Relaxed structures from a DFT study of P substituting for Cu at the (211) twin boundary in θ-CuAl2

They can include metastable forms and reference structures, such as a clean host or a free molecule. Learned potentials proposed many of the starting structures, and made any amorphous part.

A periodic cell (96 Al, 47 Cu and 1 P atoms), relaxed in r2SCAN with the first 24 atoms held:
144
Lattice="6.8402 -4.8015 0 1.689 9.603 0 0 0 28.1067" pbc="T T T"
Cu 1.464 2.077 0.713
Cu 2.308 6.878 0.713
Al 4.456 -0.753 1.02
Al 5.3 4.048 1.02
Al 5.98 -3.622 1.318
Al 6.825 1.18 1.318
Al 1.536 -0.371 1.495
Al 2.381 4.43 1.495
Al 3.8 1.877 1.702
Al 4.644 6.678 1.702
Cu 6.787 -1.255 1.821
Cu 7.631 3.546 1.821
Cu 1.587 2.341 26.371
Cu 2.431 7.142 26.371
Al 5.429 0.671 26.752
Al 6.273 5.473 26.752
Al 0.71 0.084 27.033
Al 1.554 4.885 27.033
Al 2.979 -1.721 27.088
Al 3.823 3.08 27.088
Al 6.177 -1.979 27.387
Al 7.022 2.823 27.387
Cu 3.087 0.707 27.653
Cu 3.932 5.509 27.653
Cu 5.33 0.27 3.051
Cu 6.176 5.072 3.051
Al 1.449 2.016 3.248
Al 2.294 6.819 3.257
Al 5.312 -2.218 3.701
Al 3.008 -0.626 3.662
Al 6.155 2.585 3.699
Al 3.854 4.179 3.664
Al 7.645 -0.133 3.999
Al 8.489 4.67 4.001
Cu 3.806 1.7 4.228
Cu 4.651 6.505 4.227
Cu 2.298 3.14 5.375
Cu 3.144 7.946 5.391
Al 5.305 0.134 5.585
Al 6.147 4.955 5.588
Al 6.806 -2.519 5.912
Al 7.656 2.274 5.904
Al 2.311 0.674 6.038
Al 3.16 5.475 6.04
Al 3.814 -1.981 6.333
Al 4.666 2.826 6.312
Cu 0.821 4.594 6.543
Cu 8.492 4.606 6.543
Cu 5.311 -3.539 7.704
Cu 6.162 1.25 7.68
Al 2.295 3.037 7.928
Al 3.125 7.836 7.935
Al 3.81 0.373 8.236
Al 6.153 -1.22 8.344
Al 6.995 3.572 8.324
Al 4.659 5.19 8.255
Al 0.794 0.911 8.692
Al 1.671 5.689 8.687
Cu 4.635 2.71 8.806
Cu 3.802 -2.073 8.869
Cu 2.249 -0.642 10.052
Cu 3.173 4.16 10.096
Al 5.295 -3.592 10.24
Al 6.162 1.139 10.192
Al 3.068 1.674 10.53
Al 0.799 3.282 10.551
Al 4.001 6.553 10.629
Al 1.632 8.077 10.554
Al 5.565 3.804 10.844
Al 4.587 -0.907 10.998
Cu 0.764 0.818 11.291
Cu 1.649 5.595 11.277
Cu 6.886 2.316 12.312
Cu 6.02 -2.455 12.355
Al 3.628 4.707 12.522
Al 4.672 1.485 12.609
Al 2.194 -0.73 12.668
Al 7.434 4.627 12.809
Al 6.893 -0.194 12.884
Al 5.447 6.562 13.08
Al 2.212 6.818 13.402
Cu 4.523 -0.734 13.589
Al 1.183 1.66 13.568
P 3.263 2.902 13.993
Cu 7.053 2.971 14.731
Cu 6.25 -1.895 14.822
Al 3.236 0.697 15.066
Al 4.044 5.716 15.165
Al 6.152 0.638 15.402
Al 2.565 8.563 15.375
Al 7.029 5.321 15.508
Al 1.559 3.771 15.586
Al 3.911 -1.828 15.816
Al 4.851 3.203 15.855
Cu 1.732 6.223 15.931
Cu 0.866 1.362 16.035
Cu 2.392 -0.156 17.17
Cu 3.2 4.667 17.202
Al 6.23 -1.906 17.398
Al 7.127 2.91 17.369
Al 4.727 0.706 17.688
Al 2.372 2.327 17.843
Al 5.554 5.5 17.757
Al 3.232 7.136 17.801
Al 0.061 0.22 18.128
Al 7.725 0.247 18.105
Cu 3.898 -1.623 18.333
Cu 4.722 3.167 18.33
Cu 5.389 -3.094 19.516
Cu 6.235 1.716 19.482
Al 2.394 -0.118 19.717
Al 3.227 4.695 19.723
Al 0.888 2.548 20.038
Al 1.731 7.35 20.027
Al 5.39 -0.619 20.135
Al 6.223 4.175 20.151
Al 3.887 2.007 20.438
Al 4.729 6.803 20.436
Cu 0.051 0.215 20.657
Cu 0.885 5.022 20.657
Cu 2.392 3.532 21.823
Cu 3.241 8.33 21.82
Al 6.24 1.743 22.048
Al 5.395 -3.058 22.055
Al 3.895 -0.433 22.376
Al 1.572 1.2 22.43
Al 4.734 4.368 22.382
Al 2.41 6.003 22.426
Al 6.889 -0.931 22.772
Al 7.736 3.864 22.773
Cu 3.904 2.034 22.982
Cu 4.745 6.835 22.982
Cu 5.395 0.579 24.182
Cu 6.241 5.381 24.181
Al 2.406 3.538 24.346
Al 3.249 8.339 24.347
Al 6.886 -3.366 24.623
Al 7.73 1.438 24.619
Al 4.525 -1.754 24.827
Al 5.368 3.048 24.827
Al 3.072 0.833 25.092
Al 3.916 5.632 25.093
Cu 6.901 -0.887 25.321
Cu 7.746 3.914 25.321

A periodic cell (96 Al and 48 Cu atoms), relaxed in r2SCAN with the first 24 atoms held:
144
Lattice="6.8402 -4.8015 0 1.689 9.603 0 0 0 28.1067" pbc="T T T"
Cu 1.464 2.077 0.713
Cu 2.308 6.878 0.713
Al 4.456 -0.753 1.02
Al 5.3 4.048 1.02
Al 5.98 -3.622 1.318
Al 6.825 1.18 1.318
Al 1.536 -0.371 1.495
Al 2.381 4.43 1.495
Al 3.8 1.877 1.702
Al 4.644 6.678 1.702
Cu 6.787 -1.255 1.821
Cu 7.631 3.546 1.821
Cu 1.587 2.341 26.371
Cu 2.431 7.142 26.371
Al 5.429 0.671 26.752
Al 6.273 5.473 26.752
Al 0.71 0.084 27.033
Al 1.554 4.885 27.033
Al 2.979 -1.721 27.088
Al 3.823 3.08 27.088
Al 6.177 -1.979 27.387
Al 7.022 2.823 27.387
Cu 3.087 0.707 27.653
Cu 3.932 5.509 27.653
Cu 5.328 0.289 3.053
Cu 6.173 5.092 3.055
Al 1.455 2.046 3.259
Al 2.301 6.851 3.263
Al 5.312 -2.195 3.704
Al 3.008 -0.585 3.67
Al 6.157 2.607 3.702
Al 3.853 4.219 3.669
Al 7.641 -0.098 3.997
Al 8.484 4.704 4.004
Cu 3.809 1.744 4.232
Cu 4.652 6.549 4.238
Cu 2.301 3.198 5.386
Cu 3.145 8.006 5.399
Al 5.303 0.2 5.599
Al 6.153 5.016 5.607
Al 6.806 -2.446 5.919
Al 7.653 2.353 5.917
Al 3.159 5.536 6.049
Al 2.32 0.733 6.054
Al 3.81 -1.91 6.349
Al 4.666 2.891 6.325
Cu 7.655 -0.129 6.544
Cu 8.499 4.686 6.555
Cu 5.317 -3.445 7.72
Cu 6.154 1.339 7.698
Al 2.301 3.123 7.932
Al 3.145 7.942 7.955
Al 3.807 0.483 8.284
Al 6.993 3.668 8.331
Al 4.665 5.297 8.269
Al 6.145 -1.125 8.353
Al 0.816 1.006 8.704
Al 1.662 5.804 8.662
Cu 4.645 2.815 8.846
Cu 3.802 -1.979 8.901
Cu 2.289 -0.529 10.098
Cu 3.162 4.272 10.051
Al 6.131 1.269 10.226
Al 5.318 -3.485 10.255
Al 0.827 3.387 10.546
Al 1.664 8.22 10.537
Al 3.189 1.794 10.705
Al 4.023 6.615 10.717
Al 5.548 3.955 10.913
Al 4.597 -0.787 11.037
Cu 1.634 5.718 11.213
Cu 0.815 0.951 11.295
Cu 6.055 -2.328 12.324
Cu 6.95 2.464 12.253
Al 3.385 4.497 12.495
Al 2.229 -0.594 12.709
Al 6.923 -0.048 12.911
Al 7.619 4.735 12.892
Al 4.766 1.806 12.996
Al 5.5 6.557 13.088
Al 2.326 6.887 13.299
Al 1.371 2.016 13.439
Cu 4.554 -0.653 13.591
Cu 3.269 3.166 14.399
Cu 7.067 2.848 14.672
Cu 6.093 -2.089 14.781
Al 4.016 5.503 15.018
Al 3.232 0.797 15.088
Al 2.547 8.465 15.369
Al 6.063 0.502 15.451
Al 6.963 5.188 15.536
Al 3.8 -1.884 15.749
Al 1.316 3.697 15.657
Cu 0.828 1.263 15.94
Al 4.981 3.005 15.943
Cu 1.708 6.126 15.883
Cu 2.355 -0.251 17.124
Cu 3.173 4.492 17.092
Al 6.15 -2.037 17.342
Al 7.17 2.786 17.407
Al 4.687 0.605 17.723
Al 3.211 7.002 17.745
Al 2.349 2.197 17.837
Al 5.505 5.379 17.762
Al 0.041 0.132 18.096
Al 0.873 4.923 18.101
Cu 3.855 -1.739 18.298
Cu 4.713 3.067 18.363
Cu 5.376 -3.189 19.488
Cu 6.232 1.6 19.495
Al 2.377 -0.205 19.684
Al 3.219 4.593 19.687
Al 0.876 2.453 20.034
Al 1.745 7.25 20.004
Al 5.371 -0.729 20.121
Al 6.222 4.075 20.145
Al 3.877 1.906 20.442
Al 4.716 6.71 20.42
Cu 0.035 0.125 20.641
Cu 0.89 4.925 20.642
Cu 2.391 3.456 21.816
Cu 3.236 8.255 21.798
Al 5.395 -3.123 22.034
Al 6.244 1.673 22.042
Al 3.895 -0.488 22.365
Al 1.563 1.129 22.416
Al 4.735 4.314 22.377
Al 2.41 5.929 22.42
Al 6.891 -0.997 22.775
Al 7.73 3.808 22.768
Cu 3.901 1.979 22.977
Cu 4.746 6.786 22.972
Cu 5.394 0.537 24.175
Cu 6.238 5.343 24.175
Al 2.408 3.509 24.335
Al 3.252 8.309 24.33
Al 6.888 -3.388 24.612
Al 7.732 1.413 24.614
Al 4.522 -1.789 24.822
Al 5.367 3.013 24.822
Al 3.067 0.804 25.096
Al 3.912 5.607 25.094
Cu 6.901 -0.907 25.32
Cu 7.748 3.895 25.315

A periodic cell (96 Al, 47 Cu and 1 P atoms), relaxed in r2SCAN with the first 24 atoms held:
144
Lattice="6.8402 -4.8015 0 1.689 9.603 0 0 0 28.1067" pbc="T T T"
Cu 1.464 2.077 0.713
Cu 2.308 6.878 0.713
Al 4.456 -0.753 1.02
Al 5.3 4.048 1.02
Al 5.98 -3.622 1.318
Al 6.825 1.18 1.318
Al 1.536 -0.371 1.495
Al 2.381 4.43 1.495
Al 3.8 1.877 1.702
Al 4.644 6.678 1.702
Cu 6.787 -1.255 1.821
Cu 7.631 3.546 1.821
Cu 1.587 2.341 26.371
Cu 2.431 7.142 26.371
Al 5.429 0.671 26.752
Al 6.273 5.473 26.752
Al 0.71 0.084 27.033
Al 1.554 4.885 27.033
Al 2.979 -1.721 27.088
Al 3.823 3.08 27.088
Al 6.177 -1.979 27.387
Al 7.022 2.823 27.387
Cu 3.087 0.707 27.653
Cu 3.932 5.509 27.653
Cu 5.325 0.291 3.059
Cu 6.169 5.095 3.057
Al 1.456 2.054 3.263
Al 2.297 6.854 3.263
Al 5.311 -2.193 3.71
Al 3.003 -0.575 3.675
Al 6.154 2.608 3.704
Al 3.85 4.225 3.674
Al 7.636 -0.088 4.004
Al 8.477 4.713 4.008
Cu 3.804 1.754 4.237
Cu 4.647 6.558 4.236
Cu 2.294 3.213 5.4
Cu 3.135 8.015 5.403
Al 5.297 0.222 5.614
Al 6.139 5.027 5.611
Al 6.799 -2.434 5.936
Al 7.639 2.368 5.931
Al 3.153 5.548 6.05
Al 2.303 0.748 6.05
Al 4.652 2.906 6.346
Al 3.799 -1.899 6.35
Cu 7.645 -0.102 6.554
Cu 8.478 4.692 6.56
Cu 5.291 -3.439 7.739
Cu 6.144 1.371 7.726
Al 2.3 3.169 7.958
Al 3.128 7.955 7.957
Al 6.129 -1.103 8.337
Al 3.797 0.519 8.271
Al 4.633 5.312 8.28
Al 6.979 3.688 8.367
Al 0.809 1.038 8.666
Al 1.643 5.827 8.704
Cu 3.786 -1.957 8.906
Cu 4.645 2.851 8.904
Cu 2.285 -0.506 10.083
Cu 3.156 4.312 10.112
Al 5.275 -3.489 10.262
Al 6.157 1.353 10.28
Al 0.802 3.448 10.521
Al 1.635 8.226 10.577
Al 3.127 1.834 10.663
Al 4.014 6.623 10.729
Al 4.639 -0.738 10.992
Al 5.49 3.994 11.059
Cu 0.788 0.972 11.201
Cu 1.636 5.755 11.276
Cu 6.089 -2.287 12.271
Cu 7.002 2.475 12.464
Al 2.31 -0.519 12.636
Al 3.113 4.136 12.691
Al 6.993 -0.105 12.939
Al 4.65 1.691 12.861
Al 7.801 4.86 12.891
Al 5.547 6.547 13.035
Al 2.588 6.829 13.228
Al 1.505 2.031 13.306
Cu 4.617 -0.682 13.577
Cu 5.464 4.069 13.628
Cu 6.242 -2.067 14.733
P 6.989 2.645 14.876
Al 3.248 0.782 15.033
Al 4.103 5.562 15.095
Al 2.625 8.46 15.296
Al 1.691 3.669 15.379
Al 6.126 0.327 15.535
Al 7.046 5.206 15.516
Al 3.911 -1.848 15.742
Al 4.656 2.908 15.794
Cu 0.916 1.269 15.857
Cu 1.757 6.126 15.906
Cu 2.4 -0.259 17.097
Cu 3.208 4.543 17.134
Al 6.257 -2.043 17.319
Al 7.126 2.813 17.487
Al 4.715 0.602 17.733
Al 5.56 5.382 17.705
Al 2.373 2.218 17.772
Al 3.221 7.038 17.764
Al 0.093 0.134 18.057
Al 0.887 4.906 18.073
Cu 3.899 -1.743 18.277
Cu 4.74 3.067 18.304
Cu 5.407 -3.201 19.455
Cu 6.236 1.597 19.505
Al 2.4 -0.213 19.665
Al 3.243 4.604 19.681
Al 0.907 2.453 19.997
Al 1.759 7.245 20.015
Al 5.396 -0.737 20.105
Al 6.234 4.079 20.125
Al 3.89 1.902 20.422
Al 4.745 6.716 20.411
Cu 0.06 0.125 20.623
Cu 0.904 4.923 20.637
Cu 2.406 3.45 21.798
Cu 3.254 8.26 21.795
Al 5.409 -3.132 22.018
Al 6.256 1.671 22.041
Al 3.913 -0.492 22.35
Al 1.574 1.128 22.41
Al 4.749 4.309 22.358
Al 2.423 5.928 22.412
Al 6.898 -1.003 22.764
Al 7.748 3.807 22.761
Cu 3.911 1.977 22.971
Cu 4.758 6.78 22.962
Cu 5.399 0.534 24.171
Cu 6.247 5.34 24.168
Al 2.413 3.502 24.329
Al 3.259 8.302 24.328
Al 6.898 -3.392 24.607
Al 7.741 1.411 24.605
Al 4.527 -1.792 24.814
Al 5.372 3.012 24.818
Al 3.067 0.802 25.091
Al 3.916 5.608 25.091
Cu 6.907 -0.908 25.314
Cu 7.751 3.893 25.312

A periodic cell (96 Al, 47 Cu and 1 P atoms), relaxed in r2SCAN with the first 24 atoms held:
144
Lattice="6.8402 -4.8015 0 1.689 9.603 0 0 0 28.1067" pbc="T T T"
Cu 1.464 2.077 0.713
Cu 2.308 6.878 0.713
Al 4.456 -0.753 1.02
Al 5.3 4.048 1.02
Al 5.98 -3.622 1.318
Al 6.825 1.18 1.318
Al 1.536 -0.371 1.495
Al 2.381 4.43 1.495
Al 3.8 1.877 1.702
Al 4.644 6.678 1.702
Cu 6.787 -1.255 1.821
Cu 7.631 3.546 1.821
Cu 1.587 2.341 26.371
Cu 2.431 7.142 26.371
Al 5.429 0.671 26.752
Al 6.273 5.473 26.752
Al 0.71 0.084 27.033
Al 1.554 4.885 27.033
Al 2.979 -1.721 27.088
Al 3.823 3.08 27.088
Al 6.177 -1.979 27.387
Al 7.022 2.823 27.387
Cu 3.087 0.707 27.653
Cu 3.932 5.509 27.653
Cu 5.326 0.296 3.06
Cu 6.171 5.098 3.058
Al 1.456 2.057 3.264
Al 2.302 6.86 3.267
Al 5.317 -2.19 3.713
Al 3.006 -0.567 3.677
Al 6.154 2.616 3.706
Al 3.849 4.234 3.678
Al 7.641 -0.088 4.002
Al 8.48 4.718 4.007
Cu 3.805 1.764 4.236
Cu 4.652 6.565 4.238
Cu 2.298 3.22 5.407
Cu 3.143 8.028 5.404
Al 5.302 0.229 5.606
Al 6.146 5.038 5.616
Al 6.805 -2.42 5.941
Al 7.648 2.384 5.932
Al 3.158 5.559 6.048
Al 2.308 0.757 6.054
Al 4.652 2.922 6.349
Al 3.809 -1.891 6.355
Cu 7.651 -0.089 6.555
Cu 8.487 4.705 6.568
Cu 5.304 -3.42 7.742
Cu 6.14 1.384 7.702
Al 2.292 3.181 7.968
Al 3.16 7.972 7.951
Al 6.139 -1.097 8.338
Al 3.801 0.533 8.272
Al 4.626 5.335 8.277
Al 6.96 3.711 8.36
Al 0.825 1.044 8.685
Al 1.65 5.87 8.699
Cu 3.798 -1.945 8.913
Cu 4.644 2.863 8.917
Cu 2.343 -0.473 10.115
Cu 3.113 4.324 10.094
Al 6.111 1.284 10.202
Al 5.317 -3.459 10.27
Al 1.69 8.29 10.487
Al 0.794 3.458 10.562
Al 3.2 1.848 10.759
Al 3.994 6.65 10.755
Al 4.66 -0.771 11.045
Al 5.437 4.136 10.985
Cu 0.808 0.937 11.268
Cu 1.598 5.791 11.297
Cu 6.13 -2.303 12.316
P 6.959 2.599 12.294
Al 2.294 -0.619 12.702
Al 3.128 4.135 12.655
Al 5.566 6.58 13.045
Al 4.694 1.747 13.075
Al 7.905 4.874 13.113
Al 7.186 -0.21 13.152
Al 2.515 6.762 13.347
Al 1.561 2.015 13.35
Cu 4.673 -0.651 13.603
Cu 5.419 4.163 13.608
Cu 7.057 2.727 14.703
Cu 6.189 -2.167 14.773
Al 3.218 0.758 15.108
Al 4.122 5.584 15.154
Al 2.519 8.407 15.396
Al 6.118 0.37 15.539
Al 1.641 3.562 15.497
Al 6.967 5.144 15.607
Al 3.903 -1.837 15.772
Al 4.716 2.934 15.759
Cu 1.721 6.025 15.801
Cu 0.876 1.217 15.914
Cu 2.347 -0.312 17.13
Cu 3.186 4.503 17.125
Al 6.232 -2.067 17.342
Al 7.064 2.714 17.306
Al 4.68 0.569 17.731
Al 2.365 2.165 17.803
Al 5.496 5.367 17.767
Al 3.191 6.978 17.753
Al 0.033 0.05 18.084
Al 0.882 4.883 18.068
Cu 3.879 -1.759 18.304
Cu 4.722 3.032 18.297
Cu 5.387 -3.227 19.466
Cu 6.235 1.578 19.469
Al 2.383 -0.225 19.68
Al 3.225 4.574 19.671
Al 0.885 2.428 20.011
Al 1.734 7.231 19.991
Al 5.383 -0.755 20.116
Al 6.221 4.04 20.12
Al 3.884 1.891 20.42
Al 4.724 6.69 20.419
Cu 0.039 0.1 20.632
Cu 0.89 4.906 20.63
Cu 2.395 3.438 21.798
Cu 3.237 8.236 21.792
Al 5.398 -3.144 22.021
Al 6.247 1.656 22.023
Al 3.897 -0.505 22.358
Al 1.566 1.11 22.409
Al 4.743 4.297 22.36
Al 2.408 5.912 22.411
Al 6.889 -1.013 22.763
Al 7.732 3.789 22.763
Cu 3.905 1.966 22.968
Cu 4.747 6.766 22.963
Cu 5.396 0.528 24.17
Cu 6.24 5.331 24.171
Al 2.411 3.496 24.327
Al 3.256 8.297 24.324
Al 6.895 -3.396 24.607
Al 7.735 1.406 24.611
Al 4.519 -1.798 24.813
Al 5.367 3.003 24.817
Al 3.066 0.796 25.093
Al 3.91 5.601 25.091
Cu 6.903 -0.913 25.312
Cu 7.749 3.889 25.311

A periodic cell (96 Al, 47 Cu and 1 P atoms), relaxed in r2SCAN with the first 24 atoms held:
144
Lattice="6.8402 -4.8015 0 1.689 9.603 0 0 0 28.1067" pbc="T T T"
Cu 1.464 2.077 0.713
Cu 2.308 6.878 0.713
Al 4.456 -0.753 1.02
Al 5.3 4.048 1.02
Al 5.98 -3.622 1.318
Al 6.825 1.18 1.318
Al 1.536 -0.371 1.495
Al 2.381 4.43 1.495
Al 3.8 1.877 1.702
Al 4.644 6.678 1.702
Cu 6.787 -1.255 1.821
Cu 7.631 3.546 1.821
Cu 1.587 2.341 26.371
Cu 2.431 7.142 26.371
Al 5.429 0.671 26.752
Al 6.273 5.473 26.752
Al 0.71 0.084 27.033
Al 1.554 4.885 27.033
Al 2.979 -1.721 27.088
Al 3.823 3.08 27.088
Al 6.177 -1.979 27.387
Al 7.022 2.823 27.387
Cu 3.087 0.707 27.653
Cu 3.932 5.509 27.653
Cu 5.326 0.284 3.056
Cu 6.172 5.086 3.057
Al 1.452 2.041 3.26
Al 2.297 6.843 3.261
Al 5.313 -2.202 3.709
Al 3.004 -0.591 3.672
Al 6.155 2.601 3.709
Al 3.848 4.212 3.672
Al 7.635 -0.103 4.007
Al 8.482 4.702 4.004
Cu 3.803 1.738 4.236
Cu 4.649 6.54 4.235
Cu 2.294 3.192 5.397
Cu 3.138 7.993 5.393
Al 5.297 0.195 5.604
Al 6.143 5.003 5.606
Al 6.799 -2.464 5.929
Al 7.641 2.339 5.927
Al 2.304 0.722 6.05
Al 3.153 5.526 6.049
Al 3.808 -1.924 6.344
Al 4.656 2.878 6.341
Cu 7.639 -0.138 6.558
Cu 8.486 4.662 6.553
Cu 5.3 -3.47 7.723
Cu 6.144 1.326 7.733
Al 2.288 3.109 7.942
Al 3.15 7.922 7.945
Al 3.793 0.461 8.274
Al 6.975 3.66 8.344
Al 4.648 5.276 8.269
Al 6.134 -1.151 8.352
Al 0.809 0.971 8.677
Al 1.66 5.791 8.668
Cu 3.8 -1.998 8.897
Cu 4.635 2.793 8.884
Cu 2.315 -0.566 10.112
Cu 3.151 4.253 10.052
Al 5.299 -3.519 10.263
Al 6.129 1.268 10.267
Al 0.817 3.367 10.541
Al 1.664 8.169 10.536
Al 3.171 1.775 10.709
Al 4.02 6.56 10.724
Al 4.647 -0.851 11.041
Al 5.496 3.984 10.989
Cu 0.794 0.879 11.21
Cu 1.644 5.694 11.21
Cu 6.974 2.449 12.295
Cu 6.156 -2.393 12.354
Al 3.174 4.196 12.599
Al 2.276 -0.67 12.718
Al 7.005 -0.1 12.934
Al 4.747 1.684 12.941
Al 7.852 4.678 12.952
Al 5.565 6.505 12.977
Al 1.664 2.024 13.169
Al 2.361 6.763 13.303
Cu 4.659 -0.743 13.59
Cu 5.434 4.063 13.56
Cu 7.105 2.759 14.748
Cu 6.305 -2.085 14.807
Al 3.236 0.753 14.993
Al 4.099 5.582 15.04
Al 1.864 3.65 15.23
Al 2.573 8.493 15.307
Al 6.198 0.375 15.531
Al 6.917 5.169 15.457
Al 4.724 2.907 15.724
Al 3.904 -1.851 15.753
Cu 1.774 6.079 15.849
P 0.791 1.401 16.142
Cu 2.361 -0.218 17.098
Cu 3.232 4.545 17.094
Al 7.09 2.764 17.285
Al 6.175 -1.885 17.456
Al 4.68 0.633 17.706
Al 5.56 5.435 17.718
Al 3.217 7.058 17.733
Al 2.41 2.291 17.855
Al 0.945 4.948 18.067
Al 6.826 -4.748 18.158
Cu 3.859 -1.708 18.312
Cu 4.767 3.1 18.281
Cu 5.379 -3.167 19.5
Cu 6.256 1.627 19.451
Al 2.385 -0.155 19.674
Al 3.256 4.621 19.677
Al 0.88 2.482 20.02
Al 1.761 7.275 19.994
Al 5.372 -0.687 20.127
Al 6.231 4.091 20.131
Al 3.911 1.939 20.42
Al 4.724 6.744 20.422
Cu 0.904 4.959 20.628
Cu 0.046 0.15 20.656
Cu 2.404 3.478 21.793
Cu 3.251 8.28 21.802
Al 5.405 -3.104 22.044
Al 6.251 1.692 22.019
Al 3.904 -0.475 22.368
Al 1.577 1.15 22.416
Al 4.748 4.327 22.364
Al 2.419 5.954 22.412
Al 6.897 -0.975 22.759
Al 7.741 3.815 22.77
Cu 3.911 1.997 22.965
Cu 4.752 6.794 22.972
Cu 5.4 0.551 24.171
Cu 6.244 5.35 24.177
Al 2.412 3.512 24.33
Al 3.256 8.313 24.334
Al 6.897 -3.384 24.61
Al 7.74 1.417 24.609
Al 4.528 -1.779 24.814
Al 5.371 3.021 24.819
Al 3.072 0.816 25.089
Al 3.914 5.614 25.091
Cu 6.907 -0.902 25.312
Cu 7.751 3.898 25.314

A periodic cell (96 Al, 47 Cu and 1 P atoms), relaxed in r2SCAN with the first 24 atoms held:
144
Lattice="6.8402 -4.8015 0 1.689 9.603 0 0 0 28.1067" pbc="T T T"
Cu 1.464 2.077 0.713
Cu 2.308 6.878 0.713
Al 4.456 -0.753 1.02
Al 5.3 4.048 1.02
Al 5.98 -3.622 1.318
Al 6.825 1.18 1.318
Al 1.536 -0.371 1.495
Al 2.381 4.43 1.495
Al 3.8 1.877 1.702
Al 4.644 6.678 1.702
Cu 6.787 -1.255 1.821
Cu 7.631 3.546 1.821
Cu 1.587 2.341 26.371
Cu 2.431 7.142 26.371
Al 5.429 0.671 26.752
Al 6.273 5.473 26.752
Al 0.71 0.084 27.033
Al 1.554 4.885 27.033
Al 2.979 -1.721 27.088
Al 3.823 3.08 27.088
Al 6.177 -1.979 27.387
Al 7.022 2.823 27.387
Cu 3.087 0.707 27.653
Cu 3.932 5.509 27.653
Cu 5.323 0.299 3.057
Cu 6.163 5.104 3.052
Al 1.455 2.066 3.267
Al 2.297 6.865 3.263
Al 5.304 -2.184 3.7
Al 3.003 -0.56 3.678
Al 6.151 2.619 3.704
Al 3.848 4.244 3.679
Al 7.63 -0.08 4.004
Al 8.475 4.725 3.993
Cu 3.803 1.774 4.236
Cu 4.643 6.577 4.236
Cu 2.294 3.24 5.404
Cu 3.129 8.034 5.404
Al 5.3 0.252 5.614
Al 6.128 5.049 5.603
Al 6.79 -2.395 5.91
Al 7.636 2.399 5.93
Al 2.313 0.767 6.038
Al 3.155 5.574 6.059
Al 3.783 -1.849 6.348
Al 4.653 2.928 6.345
Cu 8.464 4.724 6.533
Cu 7.644 -0.066 6.562
Cu 5.263 -3.387 7.707
Cu 6.149 1.411 7.742
Al 2.343 3.238 7.952
Al 3.111 8.031 7.987
Al 6.072 -1.059 8.308
Al 3.763 0.578 8.302
Al 4.622 5.366 8.303
Al 6.992 3.751 8.362
Al 0.804 1.147 8.512
Al 1.676 5.863 8.696
Cu 3.749 -1.886 8.906
Cu 4.667 2.89 8.918
Cu 3.165 4.304 10.144
Al 5.173 -3.432 10.219
Cu 2.284 -0.428 10.19
Al 6.16 1.364 10.293
Al 0.778 3.584 10.463
Al 1.651 8.207 10.571
Al 3.285 1.863 10.808
Al 4.026 6.671 10.806
P 0.744 1.103 10.993
Al 4.656 -0.734 11.057
Al 5.511 4.055 11.072
Cu 1.676 5.758 11.289
Cu 6.181 -2.328 12.263
Cu 7.013 2.542 12.339
Al 3.117 4.099 12.728
Al 2.366 -0.725 12.809
Al 7.078 -0.094 13.023
Al 5.653 6.495 13.043
Al 4.807 1.703 13.099
Al 7.983 4.718 13.144
Al 1.578 1.89 13.355
Al 2.39 6.792 13.374
Cu 4.699 -0.724 13.642
Cu 5.477 4.089 13.627
Cu 6.252 -2.235 14.725
Cu 7.062 2.652 14.8
Al 3.299 0.726 15.136
Al 4.101 5.538 15.102
Al 1.734 3.548 15.396
Al 2.516 8.34 15.498
Al 6.178 0.286 15.564
Al 6.984 5.098 15.624
Al 3.911 -1.918 15.76
Al 4.749 2.909 15.783
Cu 0.929 1.187 15.913
Cu 1.742 5.979 15.907
Cu 2.381 -0.341 17.142
Cu 3.218 4.463 17.137
Al 6.242 -2.133 17.319
Al 7.092 2.698 17.35
Al 4.703 0.532 17.741
Al 2.389 2.146 17.795
Al 5.527 5.339 17.772
Al 3.235 6.936 17.801
Al 0.066 0.033 18.104
Al 0.897 4.818 18.084
Cu 3.906 -1.794 18.312
Cu 4.739 3.006 18.323
Cu 5.409 -3.249 19.487
Cu 6.252 1.549 19.471
Al 2.406 -0.256 19.688
Al 3.246 4.553 19.688
Al 0.903 2.41 20.012
Al 1.754 7.209 20.008
Al 5.392 -0.778 20.127
Al 6.241 4.019 20.131
Al 3.891 1.867 20.427
Al 4.741 6.67 20.431
Cu 0.061 0.083 20.643
Cu 0.901 4.886 20.637
Cu 2.403 3.42 21.803
Cu 3.25 8.222 21.806
Al 5.412 -3.161 22.034
Al 6.254 1.643 22.027
Al 3.909 -0.514 22.364
Al 1.574 1.095 22.425
Al 4.752 4.287 22.364
Al 2.422 5.896 22.42
Al 6.895 -1.025 22.767
Al 7.742 3.775 22.772
Cu 3.913 1.956 22.97
Cu 4.758 6.758 22.974
Cu 5.4 0.521 24.175
Cu 6.245 5.321 24.176
Al 2.419 3.49 24.329
Al 3.262 8.293 24.331
Al 6.892 -3.4 24.613
Al 7.738 1.403 24.609
Al 4.526 -1.805 24.823
Al 5.371 2.996 24.82
Al 3.069 0.794 25.095
Al 3.913 5.597 25.095
Cu 6.909 -0.915 25.313
Cu 7.752 3.885 25.316
